Relaxed structures: Bi2Se3 on WSeS

In the stack, the two sheets are strained by up to about 3% to share a cell.

The stack (Bi8S7Se19W7), relaxed in r2SCAN+rVV10:
41
Lattice="8.4156 0 0 -4.2078 7.2881 0 0 0 27.587" pbc="T T F"
Se 3.605 0.691 6.982
Se 0.604 1.739 6.975
Se 6.014 2.78 6.98
Se 3.004 3.819 6.982
Se 0 4.86 6.985
Se -3.001 5.894 6.977
Se 2.399 6.94 6.973
W 5.409 1.044 8.698
W 2.407 2.081 8.703
W -0.598 3.124 8.704
W 4.808 4.164 8.704
W 1.802 5.207 8.704
W -1.203 6.246 8.708
W -4.207 7.287 8.687
S 0.604 1.724 10.241
S -3.015 5.9 10.249
S 2.407 6.95 10.237
S 3.609 0.695 10.258
S 6.015 2.777 10.253
S 3.004 3.818 10.258
S 0.001 4.858 10.264
Se 0.3 2.613 13.636
Se 4.509 2.597 13.623
Se -1.784 6.247 13.628
Se 2.412 6.225 13.642
Bi 0.312 0.168 15.162
Bi 4.513 0.17 15.16
Bi -1.793 3.814 15.158
Bi 2.415 3.814 15.164
Se 2.413 1.378 17.085
Se 6.626 1.387 17.083
Se 0.306 5.03 17.086
Se 4.515 5.034 17.085
Bi 0.309 2.599 19.007
Bi 4.52 2.599 19.01
Bi -1.792 6.245 19.005
Bi 2.417 6.243 19.007
Se 0.31 0.171 20.534
Se 4.518 0.172 20.534
Se -1.794 3.812 20.534
Se 2.416 3.815 20.534
